Relaxed structures from a DFT study of Ti(NMe2)4 adsorbed on β-Si3N4(0001) with 6.0 OH and 6.0 NH per nm²

They can include metastable forms and reference structures, such as a clean host or a free molecule. Learned potentials proposed many of the starting structures, and made any amorphous part.

A slab (C8H60N64O9Si45Ti), relaxed in r2SCAN+rVV10 with the first 60 atoms held:
187
Lattice="13.1581 0 0 -6.5791 11.3953 0 0 0 32" pbc="T T F"
H 10.907 0.976 5
H 6.859 1.361 5
H 1.971 1.461 5
H 4.328 4.775 5
H 0.28 5.159 5
H 8.55 5.26 5
H -2.251 8.573 5
H 6.859 8.957 5
H 1.971 9.058 5
H 4.546 1.866 5.36
H -0.657 2.727 5.36
H 9.268 3.005 5.359
H -2.033 5.664 5.36
H 5.922 6.525 5.36
H 2.689 6.803 5.359
H 4.546 9.463 5.36
H -0.657 10.323 5.36
H -3.89 10.602 5.359
N 8.772 0 6.197
Si 10.487 0.212 6.197
Si 7.731 1.379 6.197
Si 1.52 2.207 6.197
N -0.203 2.392 6.197
N 4.609 2.426 6.197
N 8.752 2.779 6.197
N 2.193 3.798 6.197
Si 3.908 4.011 6.197
Si 1.152 5.177 6.197
Si 8.099 6.006 6.197
N -1.97 6.225 6.197
N 6.376 6.191 6.197
N 2.173 6.577 6.197
N -4.386 7.597 6.197
Si -2.672 7.809 6.197
Si 7.731 8.975 6.197
Si 1.52 9.804 6.197
N -0.203 9.989 6.197
N 4.609 10.023 6.197
N -4.406 10.375 6.197
N 4.386 0 7.649
N 10.985 1.02 7.649
N 1.97 1.372 7.649
N 6.782 1.406 7.649
Si 5.059 1.591 7.649
Si -1.152 2.42 7.649
Si 9.251 3.586 7.649
N -2.193 3.799 7.649
N 4.406 4.818 7.649
N 0.203 5.205 7.649
N 8.549 5.171 7.649
Si -1.52 5.389 7.649
Si 5.427 6.218 7.649
Si 2.672 7.384 7.649
N 4.386 7.597 7.649
N -2.173 8.617 7.649
N 1.97 8.969 7.649
N 6.782 9.003 7.649
Si 5.059 9.188 7.649
Si -1.152 10.017 7.649
Si -3.908 11.183 7.649
Si 10.492 0.199 9.095
Si 7.737 1.384 9.107
Si 1.507 2.208 9.101
N -0.22 2.399 9.096
N 4.608 2.412 9.101
N 8.765 2.788 9.098
N 2.188 3.799 9.122
Si 3.91 4 9.098
Si 1.159 5.189 9.099
Si 8.083 6.006 9.1
N -1.966 6.206 9.101
N 6.357 6.197 9.1
N 2.181 6.593 9.099
N -4.384 7.596 9.128
Si -2.662 7.796 9.101
Si 7.742 8.989 9.098
Si 1.505 9.805 9.098
N -0.219 9.986 9.097
N 4.619 10.007 9.1
N -4.393 10.389 9.101
N 2.197 11.39 9.117
N 11.001 0.996 10.544
N 6.807 1.405 10.55
N 4.375 4.825 10.541
N 1.945 1.375 10.555
Si 5.089 1.594 10.569
Si -1.165 2.412 10.554
Si 9.235 3.594 10.565
N 0.22 5.229 10.554
N 8.514 5.17 10.554
Si -1.503 5.383 10.562
Si 5.402 6.206 10.555
Si 2.664 7.403 10.561
N -2.155 8.586 10.556
N 1.938 8.971 10.553
N 6.804 9.025 10.553
Si 5.083 9.186 10.559
Si -1.161 10.008 10.561
Si -3.9 11.206 10.56
N -2.187 11.393 10.638
N 10.957 3.799 10.659
N 4.384 7.605 10.661
N 4.608 2.471 11.943
Si 10.468 0.22 12.002
Si 1.543 2.207 12.029
N -0.166 2.444 11.954
N 8.756 2.73 11.982
Si 3.906 4.002 12.012
Si 1.159 5.151 12.017
Si 8.105 6.011 12.018
N -2.018 6.232 11.976
N 6.401 6.231 11.966
N 2.183 6.532 11.975
Si -2.684 7.816 12.022
Si 7.74 8.957 12.017
Si 1.532 9.826 12.014
N -0.175 10.033 11.982
N 4.573 10.037 11.97
N -4.383 10.325 11.967
Si 7.678 1.364 12.071
N 8.781 0.004 12.151
N 2.201 3.792 12.166
N 8.773 7.59 12.17
H 9.556 2.604 12.601
H -0.466 3.168 12.605
H -2.5 5.607 12.621
H 2.971 6.416 12.613
H 6.103 6.966 12.608
H 4.08 9.413 12.609
H -3.607 10.238 12.624
H -0.432 10.827 12.583
H 5.136 2.127 12.758
H 8.462 4.181 13.113
H -1.308 9.071 13.145
H 1.8 0.378 13.168
H 11.883 1.421 13.151
H 5.289 5.222 13.158
H -0.569 5.758 13.203
H 1.883 8.016 13.183
H 6.005 9.562 13.188
O 10.979 1.081 13.3
O 1.917 1.328 13.345
O 6.681 1.316 13.303
O 4.389 4.877 13.312
O 0.169 5.134 13.32
O 8.592 5.134 13.311
O -2.194 8.69 13.314
O 6.748 8.944 13.318
O 2.046 8.968 13.313
H 4.24 0.448 14.318
H 7.294 1.255 14.697
H 3.286 2.843 14.764
H 9.645 1.758 15.032
H 2.301 10.924 15.13
H 6.102 3.777 15.228
C 4.261 0.345 15.409
H 8.57 3.115 15.445
N 7.711 1.202 15.698
C 8.876 2.108 15.727
H -1.492 11.062 15.662
H -3.25 11.26 15.733
C 3.373 2.583 15.821
H 0.712 10.527 15.786
H 7.209 4.979 15.907
C 1.564 11.2 15.888
N 4.442 1.633 16.054
H 2.41 2.155 16.126
C 6.278 4.429 16.096
H 5.446 5.145 16.117
H 3.552 3.491 16.396
H 9.308 2.143 16.73
Ti 6.089 1.843 16.896
H 2.002 11.068 16.879
N 6.348 3.651 17.325
H -2.29 11.148 18.346
N 6.109 0.767 18.445
H 7.535 4.983 18.442
C 6.582 4.439 18.506
H 5.789 5.186 18.646
H 8.001 1.623 18.79
H -0.955 10.198 19.035
C -1.404 11.2 18.978
C 7.315 0.892 19.237
H 1.273 11.332 19.315
H 6.606 3.801 19.389
H 4.858 0.08 19.993
H 7.095 1.235 20.258

A slab (C8H60N64O9Si45Ti), relaxed in r2SCAN+rVV10 with the first 60 atoms held:
187
Lattice="13.1581 0 0 -6.5791 11.3953 0 0 0 32" pbc="T T F"
H 10.907 0.976 5
H 6.859 1.361 5
H 1.971 1.461 5
H 4.328 4.775 5
H 0.28 5.159 5
H 8.55 5.26 5
H -2.251 8.573 5
H 6.859 8.957 5
H 1.971 9.058 5
H 4.546 1.866 5.36
H -0.657 2.727 5.36
H 9.268 3.005 5.359
H -2.033 5.664 5.36
H 5.922 6.525 5.36
H 2.689 6.803 5.359
H 4.546 9.463 5.36
H -0.657 10.323 5.36
H -3.89 10.602 5.359
N 8.772 0 6.197
Si 10.487 0.212 6.197
Si 7.731 1.379 6.197
Si 1.52 2.207 6.197
N -0.203 2.392 6.197
N 4.609 2.426 6.197
N 8.752 2.779 6.197
N 2.193 3.798 6.197
Si 3.908 4.011 6.197
Si 1.152 5.177 6.197
Si 8.099 6.006 6.197
N -1.97 6.225 6.197
N 6.376 6.191 6.197
N 2.173 6.577 6.197
N -4.386 7.597 6.197
Si -2.672 7.809 6.197
Si 7.731 8.975 6.197
Si 1.52 9.804 6.197
N -0.203 9.989 6.197
N 4.609 10.023 6.197
N -4.406 10.375 6.197
N 4.386 0 7.649
N 10.985 1.02 7.649
N 1.97 1.372 7.649
N 6.782 1.406 7.649
Si 5.059 1.591 7.649
Si -1.152 2.42 7.649
Si 9.251 3.586 7.649
N -2.193 3.799 7.649
N 4.406 4.818 7.649
N 0.203 5.205 7.649
N 8.549 5.171 7.649
Si -1.52 5.389 7.649
Si 5.427 6.218 7.649
Si 2.672 7.384 7.649
N 4.386 7.597 7.649
N -2.173 8.617 7.649
N 1.97 8.969 7.649
N 6.782 9.003 7.649
Si 5.059 9.188 7.649
Si -1.152 10.017 7.649
Si -3.908 11.183 7.649
N 8.774 0.007 9.116
Si 10.493 0.2 9.098
Si 7.739 1.39 9.096
Si 1.505 2.208 9.099
N -0.221 2.39 9.1
N 4.613 2.41 9.099
N 8.76 2.795 9.1
N 2.195 3.794 9.122
Si 3.913 4 9.104
Si 1.159 5.184 9.096
Si 8.08 6.008 9.099
N -1.969 6.205 9.099
N 6.356 6.194 9.102
N 2.186 6.582 9.098
N -4.386 7.598 9.128
Si -2.664 7.796 9.099
Si 7.739 8.99 9.099
Si 1.512 9.808 9.105
N -0.217 9.996 9.098
N 4.619 10.012 9.097
N -4.389 10.388 9.101
N 6.796 1.433 10.548
N 0.209 5.173 10.536
N 1.962 8.99 10.546
N 10.998 0.991 10.554
N 1.942 1.373 10.553
Si 5.074 1.591 10.561
Si -1.166 2.403 10.561
Si 9.236 3.605 10.562
N 4.412 4.796 10.56
N 8.516 5.178 10.555
Si -1.5 5.371 10.552
Si 5.402 6.212 10.562
Si 2.654 7.407 10.566
N 4.384 7.603 10.637
N -2.155 8.588 10.553
N 6.801 9.035 10.552
Si 5.072 9.183 10.559
Si -1.148 10 10.566
Si -3.904 11.202 10.56
N 10.956 3.791 10.662
N -2.185 11.392 10.664
N 2.131 6.548 11.934
Si 10.464 0.21 12.014
Si 7.735 1.351 12.004
Si 1.535 2.222 12.017
N -0.173 2.418 11.976
N 4.552 2.444 11.963
N 8.752 2.739 11.976
Si 3.887 4.039 12.038
Si 1.156 5.177 12.006
Si 8.106 6.023 12.018
N -2.02 6.225 11.964
N 6.404 6.235 11.97
Si -2.68 7.811 12.015
Si 7.737 8.964 12.014
N -0.157 10.008 11.983
N 4.563 10.024 11.982
N -4.381 10.329 11.971
N 8.768 0.001 12.142
Si 1.566 9.76 12.069
N 2.186 3.804 12.166
N -4.382 7.601 12.168
H 4.078 1.82 12.616
H 9.54 2.625 12.614
H -0.467 3.159 12.614
H -2.512 5.601 12.603
H 6.091 6.953 12.623
H 3.997 9.406 12.579
H -3.598 10.223 12.616
H -0.444 10.768 12.6
H 2.193 7.158 12.759
H -0.601 5.774 13.129
H -1.275 9.036 13.112
H 5.957 9.54 13.104
H 1.88 0.422 13.199
H 11.85 1.415 13.195
H 6 1.958 13.189
H 8.452 4.22 13.19
H 5.312 5.184 13.209
O 10.943 1.078 13.321
O 6.74 1.334 13.312
O 2.045 1.374 13.32
O 0.145 5.165 13.298
O 8.616 5.172 13.319
O -2.166 8.672 13.308
O 2.126 8.922 13.292
O 6.732 8.971 13.301
O 4.423 4.821 13.363
H 1.824 9.343 14.72
H 3.712 7.845 14.857
H 1.878 4.994 15.019
H -0.164 10.683 15.038
H 8.558 0.262 15.061
H 5.138 8.849 15.157
H 5.216 7.1 15.429
H -0.376 8.956 15.391
C 4.574 7.985 15.524
H -0.257 6.122 15.615
N 1.576 9.686 15.719
C 0.114 9.872 15.72
H 3.362 5.486 15.847
H 3.343 10.839 15.838
C 2.263 10.984 15.874
C 2.297 5.306 15.98
N 1.631 6.495 16.476
C 0.192 6.337 16.59
H 2.17 4.475 16.687
H -0.24 10.131 16.721
H 8.569 0.054 16.824
N 4.151 8.193 16.902
H -0.274 7.246 16.988
Ti 2.287 8.162 17.006
H -0.061 5.513 17.271
H 5.815 9.322 17.524
H 5.941 7.582 17.811
C 5.243 8.429 17.811
H 2.956 10.258 18.602
N 1.721 8.559 18.768
H 4.871 8.564 18.827
H 0.494 6.942 19.273
C 2.264 9.79 19.31
H 1.472 10.519 19.533
C 0.85 7.88 19.698
H -0.022 8.497 19.957
H 2.82 9.606 20.239
H 1.378 7.65 20.634

A slab (C8H60N64O9Si45Ti), relaxed in r2SCAN+rVV10 with the first 60 atoms held:
187
Lattice="13.1581 0 0 -6.5791 11.3953 0 0 0 32" pbc="T T F"
H 10.907 0.976 5
H 6.859 1.361 5
H 1.971 1.461 5
H 4.328 4.775 5
H 0.28 5.159 5
H 8.55 5.26 5
H -2.251 8.573 5
H 6.859 8.957 5
H 1.971 9.058 5
H 4.546 1.866 5.36
H -0.657 2.727 5.36
H 9.268 3.005 5.359
H -2.033 5.664 5.36
H 5.922 6.525 5.36
H 2.689 6.803 5.359
H 4.546 9.463 5.36
H -0.657 10.323 5.36
H -3.89 10.602 5.359
N 8.772 0 6.197
Si 10.487 0.212 6.197
Si 7.731 1.379 6.197
Si 1.52 2.207 6.197
N -0.203 2.392 6.197
N 4.609 2.426 6.197
N 8.752 2.779 6.197
N 2.193 3.798 6.197
Si 3.908 4.011 6.197
Si 1.152 5.177 6.197
Si 8.099 6.006 6.197
N -1.97 6.225 6.197
N 6.376 6.191 6.197
N 2.173 6.577 6.197
N -4.386 7.597 6.197
Si -2.672 7.809 6.197
Si 7.731 8.975 6.197
Si 1.52 9.804 6.197
N -0.203 9.989 6.197
N 4.609 10.023 6.197
N -4.406 10.375 6.197
N 4.386 0 7.649
N 10.985 1.02 7.649
N 1.97 1.372 7.649
N 6.782 1.406 7.649
Si 5.059 1.591 7.649
Si -1.152 2.42 7.649
Si 9.251 3.586 7.649
N -2.193 3.799 7.649
N 4.406 4.818 7.649
N 0.203 5.205 7.649
N 8.549 5.171 7.649
Si -1.52 5.389 7.649
Si 5.427 6.218 7.649
Si 2.672 7.384 7.649
N 4.386 7.597 7.649
N -2.173 8.617 7.649
N 1.97 8.969 7.649
N 6.782 9.003 7.649
Si 5.059 9.188 7.649
Si -1.152 10.017 7.649
Si -3.908 11.183 7.649
N 8.772 0 9.127
Si 10.495 0.197 9.097
Si 7.739 1.392 9.097
Si 1.513 2.211 9.108
N -0.217 2.401 9.098
N 4.618 2.414 9.097
N 8.768 2.79 9.1
N 2.195 3.805 9.116
Si 3.913 3.998 9.097
Si 1.159 5.188 9.097
Si 8.085 6.007 9.098
N -1.966 6.209 9.099
N 6.358 6.189 9.099
N 2.182 6.592 9.1
N -4.384 7.593 9.12
Si -2.666 7.799 9.104
Si 7.739 8.982 9.098
Si 1.5 9.806 9.098
N -0.223 9.993 9.102
N 4.612 10.003 9.1
N -4.395 10.383 9.1
N 11.006 0.991 10.548
N 6.799 1.436 10.55
N 0.216 5.231 10.55
N 6.792 8.971 10.54
N 4.382 0.006 10.641
N 1.959 1.396 10.553
Si 5.07 1.585 10.56
Si -1.151 2.407 10.563
Si 9.25 3.604 10.56
N 4.42 4.789 10.551
N 8.519 5.171 10.552
Si -1.506 5.39 10.562
Si 5.415 6.201 10.56
Si 2.66 7.403 10.561
N -2.167 8.595 10.56
N 1.938 8.974 10.553
Si 5.083 9.168 10.553
Si -1.178 10.01 10.564
Si -3.929 11.208 10.568
N -2.188 3.797 10.663
N 4.379 7.589 10.661
N -4.452 10.35 11.938
Si 10.479 0.208 12.005
Si 7.738 1.357 12.007
N -0.167 2.421 11.986
N 4.561 2.429 11.982
N 8.772 2.728 11.97
Si 3.882 4.011 12.01
Si 1.156 5.154 12.008
Si 8.115 6.02 12.016
N -2.025 6.244 11.966
N 6.406 6.216 11.976
N 2.175 6.539 11.976
Si -2.692 7.838 12.039
Si 7.737 8.973 12.014
Si 1.528 9.816 12.017
N -0.173 10.028 11.969
N 4.564 10.021 11.964
Si 1.559 2.171 12.077
N 2.188 3.803 12.14
N 8.767 7.6 12.159
N 2.201 11.393 12.16
H 3.996 1.814 12.583
H 9.556 2.621 12.613
H -0.448 3.189 12.596
H -2.501 5.62 12.617
H 2.964 6.423 12.612
H 6.117 6.961 12.611
H 4.072 9.397 12.604
H -0.484 10.741 12.628
H -4.374 10.954 12.765
H 11.883 1.462 13.048
H 5.965 1.909 13.127
H 8.458 4.215 13.19
H 5.272 5.226 13.174
H -0.581 5.759 13.186
H 1.877 8.016 13.19
H -1.278 8.98 13.232
H 5.994 9.556 13.167
O 11.004 1.079 13.286
O 2.087 1.345 13.32
O 6.74 1.335 13.298
O 4.368 4.884 13.311
O 0.162 5.139 13.315
O 8.625 5.167 13.316
O 6.741 8.948 13.316
O 2.04 8.968 13.319
O -2.171 8.624 13.367
H 4.301 0.288 14.288
H 1.257 1.339 14.637
H 5.21 2.834 14.872
H 6.01 11.175 15.066
H -1.135 2.001 15.153
H 2.64 3.702 15.213
H 0.111 3.258 15.315
C 4.28 0.167 15.377
N 0.809 1.287 15.616
H -5.552 10.582 15.551
H -3.157 10.914 15.599
C -0.251 2.311 15.715
H -1.393 11.029 15.691
C -6.321 11.324 15.766
H 6.213 1.851 15.948
C 5.25 2.364 15.862
H 1.633 4.971 15.913
N 4.156 1.439 16.064
C 2.513 4.342 16.099
H 3.401 4.985 16.146
H 5.204 3.16 16.606
Ti 2.488 1.737 16.841
H -0.549 2.458 16.756
H 6.465 11.172 16.781
N 2.358 3.544 17.308
H -2.451 10.937 18.288
N 2.357 0.643 18.372
H 1.234 4.926 18.428
C 2.147 4.319 18.502
H 0.509 1.59 18.714
H 2.983 5.008 18.68
H -3.84 10.047 18.949
C -3.342 11.026 18.908
C 1.15 0.816 19.152
H -6.016 11.284 19.205
H 2.058 3.663 19.369
H -3.027 11.278 19.93
H 1.377 1.125 20.182

A slab (C8H60N64O9Si45Ti), relaxed in r2SCAN+rVV10 with the first 60 atoms held:
187
Lattice="13.1581 0 0 -6.5791 11.3953 0 0 0 32" pbc="T T F"
H 10.907 0.976 5
H 6.859 1.361 5
H 1.971 1.461 5
H 4.328 4.775 5
H 0.28 5.159 5
H 8.55 5.26 5
H -2.251 8.573 5
H 6.859 8.957 5
H 1.971 9.058 5
H 4.546 1.866 5.36
H -0.657 2.727 5.36
H 9.268 3.005 5.359
H -2.033 5.664 5.36
H 5.922 6.525 5.36
H 2.689 6.803 5.359
H 4.546 9.463 5.36
H -0.657 10.323 5.36
H -3.89 10.602 5.359
N 8.772 0 6.197
Si 10.487 0.212 6.197
Si 7.731 1.379 6.197
Si 1.52 2.207 6.197
N -0.203 2.392 6.197
N 4.609 2.426 6.197
N 8.752 2.779 6.197
N 2.193 3.798 6.197
Si 3.908 4.011 6.197
Si 1.152 5.177 6.197
Si 8.099 6.006 6.197
N -1.97 6.225 6.197
N 6.376 6.191 6.197
N 2.173 6.577 6.197
N -4.386 7.597 6.197
Si -2.672 7.809 6.197
Si 7.731 8.975 6.197
Si 1.52 9.804 6.197
N -0.203 9.989 6.197
N 4.609 10.023 6.197
N -4.406 10.375 6.197
N 4.386 0 7.649
N 10.985 1.02 7.649
N 1.97 1.372 7.649
N 6.782 1.406 7.649
Si 5.059 1.591 7.649
Si -1.152 2.42 7.649
Si 9.251 3.586 7.649
N -2.193 3.799 7.649
N 4.406 4.818 7.649
N 0.203 5.205 7.649
N 8.549 5.171 7.649
Si -1.52 5.389 7.649
Si 5.427 6.218 7.649
Si 2.672 7.384 7.649
N 4.386 7.597 7.649
N -2.173 8.617 7.649
N 1.97 8.969 7.649
N 6.782 9.003 7.649
Si 5.059 9.188 7.649
Si -1.152 10.017 7.649
Si -3.908 11.183 7.649
N 8.774 0.006 9.116
Si 10.492 0.2 9.096
Si 7.739 1.39 9.096
Si 1.505 2.208 9.099
N -0.221 2.392 9.1
N 4.612 2.409 9.098
N 8.761 2.795 9.101
N 2.195 3.794 9.121
Si 3.913 3.999 9.103
Si 1.159 5.184 9.098
Si 8.08 6.008 9.098
N -1.967 6.205 9.101
N 6.357 6.194 9.101
N 2.185 6.582 9.098
N -4.386 7.598 9.128
Si -2.664 7.795 9.098
Si 7.738 8.989 9.1
Si 1.511 9.808 9.106
N -0.218 9.996 9.099
N 4.619 10.012 9.096
N -4.391 10.388 9.101
N 6.795 1.431 10.547
N 0.212 5.173 10.541
N 1.96 8.99 10.548
N 10.999 0.994 10.55
N 1.939 1.372 10.553
Si 5.073 1.587 10.559
Si -1.165 2.407 10.56
Si 9.237 3.607 10.562
N 4.414 4.795 10.558
N 8.517 5.179 10.555
Si -1.497 5.376 10.557
Si 5.402 6.212 10.562
Si 2.653 7.408 10.563
N 4.384 7.603 10.635
N -2.157 8.589 10.55
N 6.799 9.034 10.554
Si 5.072 9.183 10.557
Si -1.149 10 10.567
Si -3.909 11.2 10.562
N 10.957 3.794 10.664
N -2.188 11.39 10.664
N 2.135 6.549 11.933
Si 10.461 0.211 12.005
Si 7.732 1.352 12.007
Si 1.536 2.222 12.017
N -0.174 2.42 11.977
N 4.549 2.438 11.96
N 8.752 2.738 11.974
Si 3.89 4.033 12.034
Si 1.161 5.177 12.012
Si 8.107 6.023 12.018
N -2.016 6.233 11.967
N 6.405 6.233 11.969
Si -2.684 7.815 12.011
Si 7.729 8.962 12.021
N -0.159 10.01 11.984
N 4.56 10.025 11.978
N -4.389 10.33 11.975
N 8.768 0.002 12.146
Si 1.562 9.761 12.074
N 2.19 3.803 12.162
N -4.384 7.602 12.169
H 4.075 1.815 12.612
H 9.539 2.627 12.613
H -0.462 3.166 12.611
H -2.497 5.607 12.614
H 6.09 6.947 12.626
H 3.99 9.402 12.567
H -3.605 10.221 12.617
H -0.446 10.764 12.608
H 2.206 7.169 12.75
H -1.275 9.039 13.107
H 5.949 9.525 13.131
H 1.878 0.42 13.194
H 11.853 1.427 13.17
H 5.992 1.961 13.176
H 8.452 4.221 13.192
H 5.326 5.17 13.2
H -0.566 5.777 13.192
O 10.95 1.08 13.31
O 6.735 1.342 13.309
O 2.043 1.371 13.319
O 0.171 5.153 13.319
O 8.618 5.173 13.319
O -2.174 8.689 13.298
O 2.122 8.923 13.296
O 6.726 8.956 13.312
O 4.438 4.807 13.358
H 2.342 9.491 14.702
H 1.946 7.103 14.907
H 3.577 6.439 15.035
H 4.425 10.594 15.023
H 9.078 0.504 15.074
H -1.335 7.2 15.084
H 2.177 5.432 15.44
H 0.924 11.191 15.425
C 2.59 6.445 15.508
H 4.445 8.939 15.681
H -1.47 9.587 15.666
N 2.551 9.874 15.692
C 1.964 11.226 15.748
C 4.021 9.937 15.799
H -0.133 6.172 15.895
C -0.832 6.995 16.035
N -0.145 8.178 16.514
C -1.025 9.328 16.633
H 8.596 0.227 16.766
H -1.601 6.682 16.754
H 4.319 10.343 16.768
N 2.653 6.914 16.886
Ti 1.643 8.474 17.001
H -0.48 10.202 17.005
H -1.845 9.126 17.335
H 4.534 6.103 17.367
C 3.5 6.12 17.738
H 3.151 5.08 17.772
H 3.823 9.004 18.562
H 3.498 6.515 18.754
N 1.733 9.186 18.753
H -0.277 9.405 19.29
C 3.075 9.368 19.273
H 3.292 10.426 19.475
C 0.716 9.593 19.694
H 0.797 10.663 19.936
H 3.217 8.812 20.21
H 0.81 9.037 20.637

A slab (C8H60N64O9Si45Ti), relaxed in r2SCAN+rVV10 with the first 60 atoms held:
187
Lattice="13.1581 0 0 -6.5791 11.3953 0 0 0 32" pbc="T T F"
H 10.907 0.976 5
H 6.859 1.361 5
H 1.971 1.461 5
H 4.328 4.775 5
H 0.28 5.159 5
H 8.55 5.26 5
H -2.251 8.573 5
H 6.859 8.957 5
H 1.971 9.058 5
H 4.546 1.866 5.36
H -0.657 2.727 5.36
H 9.268 3.005 5.359
H -2.033 5.664 5.36
H 5.922 6.525 5.36
H 2.689 6.803 5.359
H 4.546 9.463 5.36
H -0.657 10.323 5.36
H -3.89 10.602 5.359
N 8.772 0 6.197
Si 10.487 0.212 6.197
Si 7.731 1.379 6.197
Si 1.52 2.207 6.197
N -0.203 2.392 6.197
N 4.609 2.426 6.197
N 8.752 2.779 6.197
N 2.193 3.798 6.197
Si 3.908 4.011 6.197
Si 1.152 5.177 6.197
Si 8.099 6.006 6.197
N -1.97 6.225 6.197
N 6.376 6.191 6.197
N 2.173 6.577 6.197
N -4.386 7.597 6.197
Si -2.672 7.809 6.197
Si 7.731 8.975 6.197
Si 1.52 9.804 6.197
N -0.203 9.989 6.197
N 4.609 10.023 6.197
N -4.406 10.375 6.197
N 4.386 0 7.649
N 10.985 1.02 7.649
N 1.97 1.372 7.649
N 6.782 1.406 7.649
Si 5.059 1.591 7.649
Si -1.152 2.42 7.649
Si 9.251 3.586 7.649
N -2.193 3.799 7.649
N 4.406 4.818 7.649
N 0.203 5.205 7.649
N 8.549 5.171 7.649
Si -1.52 5.389 7.649
Si 5.427 6.218 7.649
Si 2.672 7.384 7.649
N 4.386 7.597 7.649
N -2.173 8.617 7.649
N 1.97 8.969 7.649
N 6.782 9.003 7.649
Si 5.059 9.188 7.649
Si -1.152 10.017 7.649
Si -3.908 11.183 7.649
N 8.774 0.006 9.116
Si 10.493 0.199 9.098
Si 7.739 1.389 9.094
Si 1.505 2.207 9.099
N -0.221 2.39 9.1
N 4.611 2.409 9.098
N 8.761 2.794 9.099
N 2.195 3.794 9.122
Si 3.913 3.999 9.103
Si 1.159 5.184 9.095
Si 8.08 6.008 9.098
N -1.969 6.205 9.099
N 6.357 6.193 9.102
N 2.185 6.583 9.097
N -4.386 7.598 9.128
Si -2.664 7.796 9.1
Si 7.739 8.989 9.099
Si 1.512 9.807 9.109
N -0.218 9.995 9.101
N 4.619 10.012 9.096
N -4.389 10.387 9.101
N 6.795 1.431 10.544
N 0.209 5.174 10.536
N 10.998 0.989 10.553
N 1.941 1.371 10.553
Si 5.074 1.589 10.559
Si -1.167 2.402 10.56
Si 9.237 3.604 10.561
N 4.412 4.795 10.559
N 8.516 5.176 10.555
Si -1.501 5.371 10.552
Si 5.401 6.212 10.562
Si 2.653 7.41 10.562
N 4.384 7.603 10.635
N -2.153 8.586 10.555
N 1.96 8.991 10.552
N 6.8 9.034 10.553
Si 5.072 9.183 10.558
Si -1.146 9.999 10.571
Si -3.905 11.199 10.561
N 10.956 3.79 10.661
N -2.185 11.391 10.667
N 2.137 6.541 11.926
Si 10.464 0.208 12.014
Si 7.734 1.349 12
Si 1.535 2.22 12.016
N -0.173 2.419 11.975
N 4.551 2.445 11.962
N 8.755 2.735 11.974
Si 3.885 4.04 12.037
Si 1.158 5.173 12.004
Si 8.105 6.02 12.018
N -2.018 6.222 11.968
N 6.404 6.232 11.97
Si -2.681 7.81 12.017
Si 7.735 8.959 12.015
N -0.158 10.007 11.992
N 4.562 10.022 11.982
N -4.383 10.326 11.972
N 8.769 0 12.147
Si 1.566 9.759 12.086
N 2.186 3.801 12.162
N -4.382 7.597 12.167
H 4.072 1.821 12.611
H 9.544 2.618 12.609
H -0.464 3.16 12.612
H -2.522 5.598 12.6
H 6.089 6.946 12.626
H 3.993 9.399 12.572
H -3.6 10.218 12.616
H -0.444 10.766 12.611
H 2.231 7.148 12.747
H 5.981 1.967 13.143
H -0.612 5.75 13.11
H -1.28 9.04 13.111
H 5.956 9.529 13.116
H 1.881 0.416 13.192
H 11.862 1.42 13.167
H 8.455 4.215 13.185
H 5.299 5.181 13.232
O 10.959 1.08 13.312
O 6.722 1.347 13.292
O 2.044 1.369 13.317
O 0.152 5.168 13.301
O 8.617 5.167 13.317
O -2.171 8.674 13.308
O 2.135 8.922 13.301
O 6.732 8.959 13.305
O 4.406 4.823 13.367
H 1.704 8.374 14.697
H 3.694 9.768 14.942
H 8.569 1.17 14.965
H 1.962 5.993 14.954
H -0.195 6.87 15.075
H 5.117 8.762 15.251
H 6.377 0.073 15.413
H 3.368 6.914 15.518
H -0.49 8.551 15.533
C 4.545 9.62 15.624
H 5.183 10.511 15.551
C 2.318 6.696 15.71
N 1.53 7.946 15.664
C 0.088 7.66 15.774
H 9.961 0.737 15.968
C 8.886 0.909 15.978
N 1.605 11.128 16.448
C 0.161 11.281 16.43
H 8.674 1.766 16.631
H 2.219 6.22 16.688
H -0.158 7.335 16.788
H -0.334 10.384 16.817
N 4.087 9.394 16.986
Ti 2.222 9.451 16.994
H 6.426 0.729 17.061
H 5.728 8.25 17.639
C 5.147 9.136 17.927
H 5.845 9.982 17.97
H 2.781 7.34 18.603
N 1.55 9.044 18.714
H 4.739 8.979 18.926
H 0.296 10.659 19.151
C 2.045 7.8 19.27
H 1.237 7.073 19.428
C 0.618 9.715 19.588
H -0.272 9.097 19.777
H 2.541 7.965 20.237
H 1.078 9.931 20.562
